Relaxed surfaces of ScMoW2 (P4/nmm)

Miller indices refer to the conventional cell with roughly a = 3.2 Å, c = 13.8 Å. A slab's termination, or an adsorbate's site, needn't be the most stable one. Unless it was free, the lattice is the bulk crystal's, which may come from another functional.

A (001) slab (2 Mo, 2 Sc and 4 W atoms), relaxed in r2SCAN:
8
Lattice="3.1846 0 0 0 3.1846 0 0 0 26.1608" pbc="T T F"
Sc 2.388 2.388 7.491
Mo 0.796 0.796 9.193
W 2.388 2.388 10.686
W 0.796 0.796 12.318
W 2.388 2.388 13.843
W 0.796 0.796 15.475
Mo 2.388 2.388 16.968
Sc 0.796 0.796 18.67

A (110) slab (10 Mo, 10 Sc and 20 W atoms), relaxed in r2SCAN:
40
Lattice="4.5037 0 0 0 13.907 0 0 0 23.9074" pbc="T T F"
Sc 0 1.556 7.213
Sc 2.252 12.352 7.213
Mo 2.252 3.294 7.439
Mo 0 10.613 7.439
W 0 4.649 7.58
W 2.252 6.237 7.577
W 0 7.67 7.577
W 2.252 9.258 7.58
Sc 2.252 1.283 9.546
Sc 0 12.624 9.546
Mo 0 3.03 9.666
W 2.252 4.526 9.717
W 0 6.182 9.748
W 2.252 7.725 9.748
W 0 9.381 9.717
Mo 2.252 10.877 9.666
Sc 0 1.285 11.954
Mo 2.252 3.007 11.954
W 0 4.495 11.954
W 2.252 6.184 11.954
W 0 7.723 11.954
W 2.252 9.412 11.954
Mo 0 10.9 11.954
Sc 2.252 12.622 11.954
Mo 0 3.03 14.242
W 2.252 4.526 14.19
W 0 6.182 14.159
W 2.252 7.725 14.159
W 0 9.381 14.19
Mo 2.252 10.877 14.242
Sc 2.252 1.283 14.362
Sc 0 12.624 14.362
W 0 4.649 16.328
W 2.252 6.237 16.33
W 0 7.67 16.33
W 2.252 9.258 16.328
Mo 2.252 3.294 16.469
Mo 0 10.613 16.469
Sc 0 1.556 16.695
Sc 2.252 12.352 16.695

A (102) slab (8 Mo, 8 Sc and 16 W atoms), relaxed in r2SCAN:
32
Lattice="3.1846 0 0 0 15.2962 0 0 0 25.9345" pbc="T T F"
W 2.388 7.425 7.791
Mo 2.388 1.022 7.906
Sc 0.796 13.81 8.267
W 0.796 5.454 8.373
Sc 2.388 10.524 8.566
W 2.388 3.372 9.065
Mo 0.796 8.281 9.562
W 0.796 1.248 9.874
W 2.388 6.211 10.486
Mo 2.388 14.473 10.512
Sc 0.796 12.173 11.142
W 0.796 4.075 11.179
Sc 2.388 9.176 11.743
W 2.388 2.007 11.955
Mo 0.796 6.932 12.537
W 0.796 15.088 12.62
W 2.388 4.896 13.314
Mo 2.388 13.052 13.398
W 0.796 2.68 13.98
Sc 0.796 10.808 14.191
W 2.388 0.612 14.756
Sc 2.388 7.811 14.793
Mo 0.796 5.511 15.422
W 0.796 13.773 15.449
W 2.388 3.44 16.061
Mo 2.388 11.703 16.372
W 0.796 1.316 16.869
Sc 0.796 9.46 17.368
W 2.388 14.53 17.561
Sc 2.388 6.174 17.668
Mo 0.796 3.666 18.029
W 0.796 12.559 18.143

A (111) slab (10 Mo, 10 Sc and 20 W atoms), relaxed in r2SCAN:
40
Lattice="4.5037 0 0 2.2519 14.0882 0 0 0 25.5915" pbc="T T F"
Sc 4.504 1.67 7.142
Mo 2.252 3.229 7.698
W 4.504 4.541 8.078
W 2.252 6.081 8.363
W 4.504 7.487 8.626
W 2.252 9.039 8.915
Mo 4.504 10.401 9.011
Sc 2.252 12.144 9.06
Sc 2.252 0.826 9.405
Mo 4.504 2.541 9.83
W 2.252 3.997 10.16
W 4.504 5.621 10.494
W 2.252 7.134 10.771
W 4.504 8.767 11.044
Mo 2.252 10.239 11.264
Sc 4.504 11.944 11.454
Sc 4.504 0.366 11.741
Mo 2.252 2.083 12.066
W 4.504 3.549 12.346
W 2.252 5.207 12.656
W 4.504 6.722 12.936
W 2.252 8.38 13.245
Mo 4.504 9.846 13.525
Sc 2.252 11.563 13.85
Sc 4.504 14.073 14.138
Mo 4.504 1.689 14.328
W 2.252 3.161 14.548
W 4.504 4.794 14.821
W 2.252 6.308 15.097
W 4.504 7.932 15.432
Mo 2.252 9.387 15.761
Sc 4.504 11.103 16.187
Sc 2.252 13.873 16.532
Mo 2.252 1.528 16.581
W 4.504 2.89 16.677
W 2.252 4.442 16.966
W 4.504 5.848 17.229
W 2.252 7.388 17.513
Mo 4.504 8.699 17.894
Sc 2.252 10.259 18.45

A (221) slab (20 Mo, 20 Sc and 40 W atoms), relaxed in r2SCAN:
80
Lattice="4.5037 0 0 2.2519 27.9051 0 0 0 25.909" pbc="T T F"
Sc 4.504 1.703 7.106
Mo 2.252 3.308 7.518
W 4.504 4.648 7.78
W 2.252 6.208 7.923
W 4.504 7.63 8.055
Sc 2.252 12.309 8.102
W 2.252 9.205 8.2
Mo 4.504 10.564 8.181
Sc 4.504 15.378 8.355
Mo 2.252 17.09 8.734
W 4.504 18.428 8.995
W 2.252 20.009 9.138
W 4.504 21.44 9.27
Sc 2.252 26.145 9.306
Sc 2.252 1.069 9.432
W 2.252 23.021 9.422
Mo 4.504 24.388 9.397
Mo 4.504 2.818 9.705
W 2.252 4.297 9.901
W 4.504 5.945 10.087
W 2.252 7.478 10.224
W 4.504 9.128 10.343
Mo 2.252 10.621 10.423
Sc 4.504 12.365 10.454
Sc 2.252 14.896 10.654
Mo 4.504 16.623 10.928
W 2.252 18.108 11.112
W 4.504 19.754 11.293
W 2.252 21.29 11.436
W 4.504 22.943 11.562
Mo 2.252 24.432 11.653
Sc 4.504 26.156 11.699
Sc 4.504 0.817 11.796
Mo 2.252 2.566 11.971
W 4.504 4.051 12.119
W 2.252 5.732 12.279
W 4.504 7.266 12.421
W 2.252 8.946 12.572
Mo 4.504 10.427 12.704
Sc 2.252 12.137 12.854
Sc 4.504 14.678 13.055
Mo 2.252 16.388 13.205
W 4.504 17.869 13.337
W 2.252 19.549 13.488
W 4.504 21.082 13.63
W 2.252 22.763 13.79
Mo 4.504 24.249 13.938
Sc 2.252 25.998 14.113
Sc 2.252 0.659 14.21
Mo 4.504 2.383 14.256
W 2.252 3.871 14.347
W 4.504 5.524 14.473
W 2.252 7.061 14.616
W 4.504 8.707 14.797
Mo 2.252 10.192 14.981
Sc 4.504 11.918 15.255
Sc 2.252 14.449 15.455
Mo 4.504 16.193 15.486
W 2.252 17.687 15.566
W 4.504 19.336 15.685
W 2.252 20.869 15.822
W 4.504 22.518 16.008
Mo 2.252 23.997 16.204
Mo 2.252 2.426 16.512
W 4.504 3.794 16.487
Sc 4.504 25.745 16.477
Sc 4.504 0.67 16.604
W 2.252 5.375 16.639
W 4.504 6.805 16.771
W 2.252 8.387 16.914
Mo 4.504 9.725 17.175
Sc 2.252 11.436 17.554
Mo 2.252 16.25 17.728
W 4.504 17.61 17.709
Sc 4.504 14.506 17.807
W 2.252 19.185 17.854
W 4.504 20.606 17.986
W 2.252 22.166 18.129
Mo 4.504 23.506 18.391
Sc 2.252 25.112 18.803

A (101) slab (8 Mo, 8 Sc and 16 W atoms), relaxed in r2SCAN:
32
Lattice="3.1846 0 0 0 14.267 0 0 0 27.4968" pbc="T T F"
Mo 2.388 3.186 7.547
W 2.388 5.578 8.247
Sc 0.796 0.734 8.389
W 2.388 8.52 9.137
Sc 2.388 11.8 9.287
W 0.796 3.708 9.467
W 0.796 6.693 10.143
Mo 2.388 1.791 10.459
Mo 0.796 9.768 10.661
W 2.388 4.844 11.345
Sc 0.796 13.924 11.536
W 2.388 7.93 12.059
W 0.796 2.8 12.414
Sc 2.388 11.083 12.659
W 0.796 5.957 13.187
Mo 2.388 0.952 13.592
Mo 0.796 9.05 13.905
W 2.388 4.045 14.31
Sc 0.796 13.186 14.837
W 2.388 7.202 15.082
W 0.796 2.071 15.437
Sc 2.388 10.345 15.961
W 0.796 5.158 16.152
Mo 2.388 0.233 16.836
Mo 0.796 8.211 17.038
W 2.388 3.309 17.354
W 2.388 6.294 18.03
Sc 0.796 12.469 18.21
W 0.796 1.481 18.359
Sc 2.388 9.268 19.108
W 0.796 4.424 19.25
Mo 0.796 6.816 19.95

A (312) slab (22 Mo, 22 Sc and 44 W atoms), relaxed in r2SCAN:
88
Lattice="10.0706 0 0 4.0282 14.0521 0 0 0 25.6445" pbc="T T F"
Sc 10.976 12.781 7.451
W 3.535 6.492 7.709
W 8.619 5.012 7.945
Mo 5.445 10.795 7.854
Mo 3.463 3.758 7.967
Sc 8.821 1.853 8.065
W 10.68 9.729 8.213
Sc 7.59 12.825 8.242
W 5.479 8.11 8.357
W 10.561 6.679 8.626
Mo 12.606 11.259 8.733
W 5.496 5.109 8.795
Sc 5.587 1.932 8.894
Mo 10.584 3.72 8.862
W 7.475 9.873 9.074
W 2.523 8.31 9.286
Sc 4.553 13.192 9.284
W 7.583 6.809 9.465
Mo 9.605 11.549 9.659
W 2.536 5.226 9.763
Sc 2.517 1.989 9.943
Mo 7.619 3.74 9.861
W 4.525 10.064 10.044
W 9.574 8.49 10.245
Sc 11.645 13.508 10.375
W 4.552 6.961 10.521
Mo 6.556 11.723 10.659
W 9.592 5.339 10.758
Mo 4.558 3.832 10.872
W 11.593 10.295 11.014
Sc 9.629 2.136 11.131
W 6.564 8.63 11.244
Sc 8.562 13.64 11.338
W 11.584 7.129 11.502
W 6.564 5.462 11.71
Mo 3.522 11.937 11.717
Mo 1.514 3.979 11.945
W 8.57 10.454 11.953
Sc 6.564 2.273 12.114
W 3.523 8.796 12.239
W 8.568 7.258 12.45
Sc 5.548 13.782 12.465
W 3.526 5.608 12.709
Mo 10.572 12.089 12.699
Mo 8.562 4.128 12.945
W 5.537 10.609 12.936
Sc 3.516 2.435 13.179
W 10.566 8.959 13.195
W 5.54 7.421 13.406
Sc 12.57 13.945 13.531
W 10.564 5.763 13.691
Mo 7.549 12.238 13.699
Mo 5.541 4.28 13.927
W 12.571 10.755 13.934
W 7.55 9.088 14.142
Sc 10.573 2.577 14.307
W 2.499 7.587 14.401
Sc 5.477 0.029 14.513
W 7.542 5.922 14.63
Mo 4.505 12.385 14.773
W 9.542 10.878 14.887
Mo 2.507 4.494 14.986
W 4.511 9.256 15.123
Sc 7.489 2.709 15.269
W 9.56 7.728 15.399
W 4.539 6.154 15.6
Sc 2.518 0.176 15.701
Mo 11.515 12.477 15.783
W 6.527 10.991 15.882
Mo 9.529 4.668 15.985
W 11.551 9.408 16.18
Sc 4.511 3.025 16.36
W 6.54 7.907 16.359
W 11.659 6.344 16.571
Sc 9.519 0.233 16.75
W 3.568 11.108 16.85
Mo 8.55 12.497 16.783
Mo 6.528 4.958 16.912
W 8.573 9.538 17.018
W 3.585 8.107 17.287
Sc 1.474 3.392 17.402
W 8.454 6.488 17.431
Sc 6.285 0.312 17.579
W 10.515 11.205 17.7
Mo 5.601 12.459 17.677
Mo 3.619 5.422 17.79
W 5.528 9.726 17.935
Sc 8.158 3.436 18.194

A (311) slab (22 Mo, 22 Sc and 44 W atoms), relaxed in r2SCAN:
88
Lattice="10.0706 0 0 -3.0212 13.9435 0 0 0 25.7576" pbc="T T F"
Sc 6.961 12.404 7.335
Mo 1.46 10.474 7.658
W 6.695 9.324 7.898
W 1.483 7.731 8.017
W 6.512 6.364 8.128
Sc 1.788 1.596 8.169
Mo 6.488 3.562 8.214
Sc 3.579 12.458 8.17
W 1.652 4.764 8.276
Mo -1.469 10.836 8.529
W 3.482 9.436 8.772
W -1.508 7.843 8.884
Sc 8.593 1.629 9
W 3.53 6.397 8.989
Mo 3.534 3.378 9.118
W 8.505 4.782 9.142
Sc 0.535 12.733 9.224
Mo 5.596 11.056 9.468
W 0.507 9.559 9.75
W 5.551 7.98 9.864
W 0.511 6.421 9.992
Sc 5.531 1.598 10.061
Mo 0.543 3.318 10.101
W 5.536 4.838 10.115
Sc -2.459 12.97 10.32
Mo 2.542 11.164 10.499
W 7.569 9.706 10.724
W 2.53 8.039 10.862
W 7.564 6.518 10.98
Mo 7.559 3.374 11.116
W 2.53 4.857 11.112
Sc 2.567 1.637 11.26
Sc 4.538 13.044 11.294
Mo -0.499 11.298 11.555
W 4.55 9.819 11.697
W -0.496 8.128 11.862
W 4.538 6.602 11.981
W -0.491 4.907 12.091
Sc 9.577 1.712 12.238
Mo 4.529 3.429 12.193
Sc 1.526 13.087 12.436
Mo 6.546 11.398 12.546
W 1.513 9.885 12.687
W 6.546 8.234 12.814
W 1.51 6.655 12.944
W 6.543 5.004 13.071
Mo 1.51 3.491 13.212
Sc 6.53 1.802 13.322
Sc -1.521 13.177 13.519
Mo 3.528 11.46 13.565
W -1.523 9.982 13.666
W 3.518 8.287 13.777
W 8.553 6.761 13.896
W 3.506 5.07 14.061
Mo 8.555 3.591 14.203
Sc 3.519 1.845 14.463
Sc 5.49 13.252 14.497
W 5.527 10.032 14.646
Mo 0.497 11.515 14.641
W 0.492 8.371 14.778
W 5.526 6.85 14.896
W 0.488 5.183 15.033
Mo 5.515 3.725 15.259
Sc 0.445 1.919 15.438
W 2.521 10.051 15.643
Mo 7.513 11.571 15.657
Sc 2.525 13.291 15.697
W 7.546 8.468 15.766
W 2.505 6.909 15.893
W 7.549 5.33 16.008
Mo 2.461 3.833 16.289
Sc 7.521 2.156 16.534
W -0.448 10.107 16.616
Mo 4.522 11.511 16.639
W 4.527 8.492 16.769
Sc -0.537 13.26 16.757
W -0.506 7.046 16.874
W 4.575 5.453 16.985
Mo -0.545 4.053 17.229
W 6.404 10.125 17.482
Mo 1.569 11.327 17.544
Sc 4.478 2.431 17.587
W 1.545 8.525 17.629
Sc 6.269 13.293 17.589
W 6.573 7.158 17.74
W 1.362 5.565 17.86
Mo 6.596 4.415 18.1
Sc 1.095 2.485 18.422

A (112) slab (10 Mo, 10 Sc and 20 W atoms), relaxed in r2SCAN:
40
Lattice="4.5037 0 0 0 14.6181 0 0 0 26.9386" pbc="T T F"
Sc 0 1.737 7.129
Mo 2.252 3.125 7.96
W 0 4.351 8.575
W 2.252 5.808 9.129
Sc 2.252 0.509 9.228
W 0 7.133 9.642
Mo 0 2.066 9.946
W 2.252 8.597 10.201
W 2.252 3.435 10.523
Mo 0 9.917 10.532
Sc 2.252 11.574 10.844
W 0 4.964 11.148
Sc 0 14.176 11.437
W 2.252 6.398 11.692
Mo 2.252 1.196 12.049
W 0 7.952 12.254
W 0 2.589 12.593
Mo 2.252 9.364 12.735
W 2.252 4.159 13.194
Sc 0 11.005 13.232
W 0 5.603 13.744
Sc 2.252 13.375 13.707
Mo 0 0.398 14.204
W 2.252 7.173 14.346
W 2.252 1.81 14.684
Mo 0 8.566 14.89
W 0 3.364 15.247
Sc 2.252 10.204 15.502
W 2.252 4.798 15.791
Sc 0 12.806 16.095
W 0 6.327 16.415
Mo 2.252 14.463 16.406
W 0 1.165 16.738
Mo 2.252 7.696 16.993
W 2.252 2.629 17.297
Sc 0 9.252 17.711
W 0 3.953 17.809
W 2.252 5.41 18.364
Mo 0 6.636 18.978
Sc 2.252 8.025 19.81
